Relaxed structures: Co3Rh on amorphous Al2O3

The learned potential PET-MAD made the oxide and the electrode by melting and quenching. DFT then relaxed the atoms toward forces of 0.1 eV/Å.

A periodic stack of oxide and electrode (Al58Co77O87Rh26), relaxed in r2SCAN:
248
Lattice="10.5 0 0 0 10.5 0 0 0 26.5687" pbc="T T T"
O 6.896 3.823 0.003
O 10.41 7.237 0.003
O 4.648 2.229 0.109
O 6.132 10.251 0.148
O 4.174 5.272 0.337
Al 5.97 8.556 0.344
Al 5.243 3.866 0.423
O 0.578 1.476 0.529
Al 0.784 3.244 0.643
O 7.688 8.01 0.696
Al 5.892 1.159 1.035
Al 2.546 5.126 0.987
O 0.7 9.395 1.138
Al 8.065 3.433 1.217
O 4.449 8.332 1.165
O 2.361 3.443 1.524
O 9.812 3.781 1.467
O 7.572 1.719 1.658
O 1.827 6.455 1.835
Al 0.491 7.68 1.793
Al 0.97 0.441 1.944
O 5.049 3.824 2.2
O 9.471 6.81 2.442
O 4.937 1.241 2.527
Al 3.599 2.609 2.538
O 7.773 4.591 2.505
O 6.2 6.802 2.461
Al 7.846 7.641 2.5
O 2.492 0.896 2.643
Al 4.624 7.644 2.714
Al 8.326 0.625 2.838
Al 6.123 5.049 2.869
O 7.759 9.448 2.947
O 10.096 0.596 3.017
Al 9.571 5.043 2.983
Al 3.9 0.155 3.432
O 3.788 6.332 3.536
O 0.803 4.82 3.641
Al 1.951 6.255 3.711
O 1.104 7.882 3.715
O 4.445 9.029 3.851
O 3.148 3.295 4.134
O 7.723 7.471 4.463
O 8.205 0.995 4.603
O 6.002 5.145 4.587
O 8.909 4.954 4.716
Al 10.118 0.699 4.842
Al 7.842 9.201 4.754
O 0.035 2.444 4.95
Al 1.504 3.644 4.947
O 3.838 0.899 4.999
Al 7.502 5.921 5.201
Al 0.585 8.636 5.238
O 9.505 9.437 5.226
Al 4.341 5.78 5.253
O 2.484 5.618 5.422
O 1.183 10.363 5.472
Al 4.062 2.65 5.565
Al 4.91 8.993 5.628
O 6.471 9.891 5.644
Al 9.495 3.661 5.777
O 5.76 2.317 5.917
O 5.032 7.271 5.969
Al 7.12 1.203 6.057
Al 2.624 0.524 6.28
O 2.463 2.377 6.418
O 8.024 2.966 6.436
O 4.504 4.343 6.402
O 0.506 4.366 6.38
O 0.892 7.479 6.483
O 3.606 9.569 6.64
Al 6.301 3.844 6.812
O 7.139 5.509 6.847
Al 1.398 5.813 6.855
Co 5.855 7.158 7.811
Co 0.809 10.133 8.076
Co 8.288 0.132 8.173
Co 1.894 3.03 8.213
Co 3.897 4.587 8.27
Co 8.204 2.689 8.416
Co 1.468 7.604 8.416
Co 3.95 9.33 8.473
Co 7.966 5.473 8.624
Co 6.291 1.19 9.136
Co 10.161 3.87 9.129
Co 7.962 7.859 9.052
Co 6.221 9.309 9.135
Rh 10.186 1.426 9.241
Co 10.1 6.203 9.169
Rh 3.697 6.979 9.201
Rh 6.066 3.762 9.279
Co 1.841 5.213 9.34
Co 2.215 0.884 9.368
Rh 10.123 8.678 9.517
Co 3.858 2.569 9.551
Rh 6.149 6.367 10.107
Co 4.327 0.345 10.202
Rh 2.286 9.091 10.28
Co 8.515 10.187 10.395
Co 7.981 1.854 10.621
Co 8.132 4.13 10.622
Rh 1.614 2.909 10.672
Rh 4.065 4.792 10.752
Co 4.86 8.641 10.932
Co 0.937 6.993 10.966
Co 0.315 0.127 11.261
Rh 8.607 6.514 11.264
Co 7.322 8.515 11.346
Co 6.396 0.114 11.411
Rh 10.386 4.692 11.389
Rh 5.609 2.399 11.475
Co 3.29 7.059 11.631
Co 2.455 0.761 11.863
Co 9.942 2.269 11.932
Co 9.747 8.689 11.99
Co 6.449 4.723 12.184
Co 5.911 7.049 12.429
Rh 3.441 3.014 12.54
Rh 2.065 5.174 12.55
Co 1.559 8.619 12.573
Co 4.394 10.435 12.643
Co 8.453 0.268 12.74
Co 7.707 2.674 12.83
Co 8.619 4.71 13.299
Rh 10.425 6.653 13.331
Co 4.223 8.308 13.383
Co 1.386 2.047 13.488
Rh 4.455 5.543 13.526
Co 6.66 9.167 13.54
Co 6.133 1.118 13.637
Co 0.273 10.395 13.629
Co 7.799 6.912 13.712
Co 0.286 4.051 13.85
Co 5.437 3.328 14.082
Co 9.004 8.831 14.147
Co 2.446 7.02 14.171
Rh 9.555 1.921 14.427
Rh 2.505 9.753 14.472
Rh 3.655 1.473 14.57
Rh 2.832 3.907 14.91
Co 6.721 5.205 14.928
Co 5.665 7.377 14.962
Co 5.111 9.886 15.081
Co 7.373 2.864 15.271
Co 0.599 8.123 15.257
Rh 7.595 0.301 15.403
Co 1.098 5.643 15.446
Co 9.286 6.5 15.605
Co 9.179 4.233 15.702
Rh 1.307 1.091 15.93
Co 3.907 5.931 15.936
Co 9.925 10.005 15.946
Co 3.537 8.2 15.97
Co 5.462 1.544 16.116
Co 0.728 3.43 16.203
Rh 7.699 8.225 16.195
Rh 5.13 3.907 16.63
Co 3.676 0.049 16.822
Co 9.437 1.756 16.888
Co 3.145 2.368 16.989
Co 1.641 9.36 16.987
Co 6.061 6.33 17.104
Co 5.477 8.641 17.075
Co 7.392 4.46 17.212
Co 1.842 7.083 17.192
Co 7.235 2.124 17.486
Rh 2.552 4.652 17.605
Rh 0.021 5.502 17.674
Rh 10.036 8.117 17.679
Co 8.315 10.258 17.698
Co 6.023 0.122 17.889
Co 8.279 6.375 17.988
Co 4.077 7.084 18.017
Co 0.105 0.125 18.174
Co 0.922 2.345 18.177
Co 9.271 3.553 18.232
Co 7.413 8.42 18.71
Al 7.169 4.237 19.621
O 5.49 10.474 19.716
O 2.443 4.716 19.818
O 4.134 7.484 19.892
O 8.746 3.603 20.11
Al 1.195 8.719 20.136
O 2.64 9.833 20.106
O 6.079 2.839 20.238
Al 4.317 9.24 20.155
O 0.126 10.213 20.174
O 0.628 2.273 20.275
O 1.417 6.986 20.359
Al 6.547 1.109 20.522
O 3.096 2.188 20.53
Al 3.127 6.167 20.549
Al 8.561 6.672 20.523
Al 1.825 0.83 20.641
O 8.164 8.426 20.609
O 8.314 0.925 20.673
Al 1.826 3.461 20.761
Al 9.453 2.285 20.919
Al 4.489 3.186 20.945
O 7.183 5.559 20.884
O 4.584 4.968 21.146
Al 9.075 9.848 21.075
O 9.665 6.372 21.917
O 4.729 9.12 21.858
O 0.862 8.725 22.028
O 6.07 0.886 22.185
Al 6.028 5.207 22.185
Al 1.006 6.981 22.174
O 2.865 6.711 22.295
O 1.523 0.822 22.388
O 1.768 3.712 22.518
O 9.77 2.614 22.613
O 4.482 2.973 22.716
Al 4.209 7.698 22.741
O 9.274 10.061 22.826
O 5.814 6.819 22.949
O 6.849 3.794 23.022
Al 0.553 10.028 23.23
Al 5.265 10.119 23.265
Al 0.988 2.22 23.427
Al 5.958 2.173 23.412
Al 3.221 3.833 23.596
Al 8.445 3.199 23.68
Al 9.442 6.019 23.661
O 0.647 6.424 23.89
O 6.813 9.414 23.946
O 4.05 8.824 24.127
Al 8.267 0.014 24.247
O 7.632 1.697 24.234
Al 6.749 7.671 24.181
O 4.863 1 24.324
O 4.07 5.159 24.289
O 9.178 4.528 24.443
O 0.208 1.033 24.489
O 8.422 7.248 24.524
O 2.484 2.579 24.65
O 1.091 9.171 24.711
Al 2.741 8.96 25.303
Al 3.592 1.412 25.455
Al 4.243 6.352 25.526
Al 1.08 6.4 25.567
O 5.729 7.323 25.581
O 2.679 7.203 25.723
O 9.176 9.82 25.653
Al 0.491 10.492 25.923
O 2.685 0.052 26.039
Al 8.973 8.101 26.062
O 1.317 4.775 26.283

A periodic stack of oxide and electrode (Al58Co77O87Rh26), relaxed in r2SCAN:
248
Lattice="10.5 0 0 0 10.5 0 0 0 27.2375" pbc="T T T"
Al 3.521 1.506 0.239
O 4.431 3.052 0.278
O 4.831 0.194 0.5
Al 9.077 5.58 0.488
Al 1.872 5.711 0.508
O 5.46 7.777 0.462
Al 4.205 9.059 0.656
Al 9.489 9.903 0.715
O 6.986 1.944 0.823
Al 6.086 3.469 0.814
O 8.455 3.899 0.762
Al 6.541 0.265 0.894
O 9.665 1.116 0.944
O 0.214 5.31 1.008
O 7.999 6.741 1.006
O 2.081 7.327 1.181
O 0.844 9.642 1.238
Al 0.996 1.056 1.556
Al 8.692 2.374 1.736
O 5.646 5.053 1.694
Al 6.445 6.762 1.66
O 2.828 1.521 2.025
O 2.384 4.77 2.068
O 9.038 9.221 2.224
O 0.132 2.74 2.44
O 3.718 9.139 2.354
Al 0.661 4.44 2.549
O 6.433 10.036 2.531
Al 4.068 4.95 2.629
Al 2.714 7.737 2.765
O 7.759 2.34 3.193
O 4.059 6.631 3.172
O 6.699 7.568 3.245
Al 0.061 9.22 3.226
O 0.664 0.39 3.331
Al 3.449 2.167 3.535
Al 7.769 9.134 3.471
Al 4.888 9.886 3.476
O 4.366 3.685 3.806
O 1.352 8.052 3.81
O 4.829 1.088 3.931
O 10.315 4.904 3.941
Al 0.442 1.946 4.06
Al 6.622 1.593 4.244
Al 5.361 7.14 4.34
O 1.999 2.725 4.451
O 9.277 8.738 4.451
O 7.452 0.086 4.819
O 4.814 8.739 4.793
O 5.763 5.616 5.082
O 9.859 1.751 5.337
O 2.265 5.794 5.273
Al 1.395 7.268 5.493
O 6.32 2.675 5.608
Al 5.076 3.991 5.582
Al 9.874 5.031 5.599
Al 2.106 4.115 5.692
Al 8.73 0.559 5.946
O 10.252 6.734 6.008
Al 9.116 8.077 6.056
O 8.28 4.629 6.243
O 7.521 7.456 6.219
O 3.584 3.657 6.493
O 0.495 3.904 6.451
Al 6.948 5.831 6.473
O 1.627 8.677 6.522
O 9.449 9.669 6.806
Rh 4.856 8.238 6.947
O 1.018 1.013 7.115
Al 7.32 3.22 7.065
O 8.509 1.837 7.214
Al 10.365 2.379 7.226
O 5.967 4.486 7.237
Al 0.629 9.811 7.471
Co 4.966 6.026 8.179
Co 2.814 8.705 8.245
Co 5.89 10.049 8.183
Rh 4.658 1.739 8.291
Co 7.023 7.689 8.287
Co 3.394 4.089 8.502
Co 2.264 0.989 8.592
Co 2.677 6.418 8.799
Rh 7.28 1.51 9.052
Rh 0.615 5.084 9.13
Co 0.706 7.59 9.208
Co 8.979 6.337 9.322
Rh 8.976 8.917 9.278
Co 5.029 8.075 9.41
Co 5.734 3.658 9.55
Rh 8.648 3.839 9.582
Co 4.031 10.255 9.647
Co 6.765 5.771 9.768
Rh 0.696 2.536 9.852
Rh 0.885 9.861 9.988
Co 9.414 0.869 10.065
Co 3.23 2.326 10.248
Co 6.64 9.743 10.311
Rh 4.24 5.894 10.535
Co 2.363 4.396 10.733
Rh 5.475 1.464 10.848
Rh 2.914 8.282 10.752
Co 7.552 7.64 10.876
Rh 10.187 7.143 11.364
Co 2.586 0.356 11.486
Co 0.257 4.554 11.572
Co 8.488 5.281 11.603
Co 7.777 0.975 11.682
Co 9.324 2.72 11.677
Co 6.947 3.368 11.703
Co 4.499 3.787 11.684
Co 5.295 7.78 11.745
Co 9.202 9.416 11.72
Co 0.223 0.8 12.14
Co 6.168 5.597 12.064
Co 1.955 6.466 12.067
Co 1.833 2.527 12.225
Co 4.627 9.979 12.178
Rh 1.212 9.022 12.725
Rh 6.932 9.373 12.837
Co 4.027 1.841 12.865
Co 8.316 7.289 13.052
Co 4.085 5.753 13.221
Co 2.026 4.534 13.316
Co 3.503 8.129 13.314
Co 6.179 1.202 13.542
Co 7.969 2.656 13.732
Rh 10.074 5.642 13.725
Co 2.963 0.099 13.848
Co 7.433 4.924 13.817
Rh 8.886 0.333 13.912
Rh 10.463 2.86 13.917
Co 5.27 3.622 13.916
Rh 6.069 7.175 14.062
Co 1.736 6.773 14.476
Rh 10.041 8.333 14.528
Co 0.767 0.417 14.612
Rh 2.614 2.553 14.782
Rh 5.101 9.473 14.932
Co 7.643 8.925 15.192
Co 3.292 4.972 15.326
Co 4.676 1.359 15.366
Co 8.17 6.613 15.396
Co 0.999 4.556 15.474
Co 4.099 7.073 15.469
Rh 2.43 8.919 15.527
Co 8.755 4.299 15.623
Co 5.875 5.236 15.637
Co 6.709 2.946 15.73
Co 7.027 0.597 15.805
Co 9.025 1.972 15.894
Co 0.772 2.229 16.298
Co 9.575 10.213 16.286
Co 4.468 3.402 16.424
Co 10.216 6.237 16.373
Co 6.256 7.248 16.756
Co 0.419 8.331 16.835
Co 2.104 6.602 16.887
Co 1.378 0.083 17.016
Rh 3.927 10.286 17.35
Co 2.905 1.919 17.405
Co 10.192 4.01 17.409
Co 6.277 9.542 17.394
Rh 8.478 8.255 17.509
Co 5.716 1.588 17.589
Rh 2.107 4.209 17.617
Co 8.091 5.615 17.552
Co 4.239 5.653 17.569
Co 4.16 7.926 17.588
Co 6.134 4.286 17.806
Rh 8.066 2.85 17.929
Co 8.168 0.353 18.006
Co 10.48 1.675 18.383
Co 2.063 8.63 18.392
Co 10.322 9.785 18.63
Co 4.289 3.355 18.75
Co 2.161 0.435 19.133
O 8.532 5.728 19.38
Al 9.568 7.117 19.74
Al 9.612 4.359 19.81
O 0.453 8.294 19.946
O 0.096 2.772 20.311
O 3.334 3.755 20.36
O 0.229 5.654 20.447
Al 1.866 2.838 20.808
O 8.463 0.584 20.854
O 2.117 1.101 20.931
Al 4.585 4.963 20.918
O 6.129 5.936 20.883
O 8.361 7.904 20.89
O 8.371 3.71 21.094
Al 9.166 2.103 21.21
O 3.326 6.135 21.509
Al 0.985 8.626 21.55
Al 1.579 5.614 21.568
Al 8.569 9.536 21.579
Al 7.103 4.725 21.766
Al 6.849 7.346 21.831
O 2.635 9.177 21.772
O 5.574 3.856 22.125
Al 3.083 0.436 22.23
O 1.56 3.933 22.215
O 10.225 9.548 22.345
O 1.218 7.115 22.498
Al 3.445 7.679 22.489
O 5.212 7.88 22.458
O 7.267 9.151 22.708
O 3.461 2.125 22.823
O 9.493 2.105 22.956
O 7.603 6.026 22.96
O 4.267 10.281 23.341
Al 5.121 2.624 23.371
Al 5.702 9.294 23.439
Al 2.607 3.639 23.713
O 6.565 1.714 23.773
O 10.074 5.146 23.879
Al 10.199 3.381 24.021
Al 8.235 1.459 24.113
O 2.289 5.407 24.137
Al 10.344 9.477 24.11
Al 0.784 6.466 24.214
O 3.126 7.958 24.245
O 9.904 7.703 24.285
Al 8.638 6.36 24.411
O 1.271 2.766 24.603
O 4.219 3.614 24.574
O 1.343 10.285 24.568
O 8.837 10.337 24.632
Al 3.56 9.67 25.016
O 8.887 2.757 25.191
O 5.364 9.069 25.193
Al 3.114 6.474 25.322
O 7.52 7.588 25.32
O 4.907 6.184 25.436
Al 1.754 1.277 25.453
O 3.469 0.915 25.641
Al 8.393 9.026 25.806
Al 5.866 7.536 25.928
O 8.782 5.41 25.972
O 1.364 6.904 26.012
Al 4.608 4.389 26.098
Al 8.057 3.833 26.238
O 6.364 4.088 26.376
O 10.038 8.912 26.543
O 2.968 8.992 26.646
O 3.118 5.198 26.682
Al 1.295 8.441 27.142
O 1.646 1.546 27.171
O 7.735 9.877 27.187
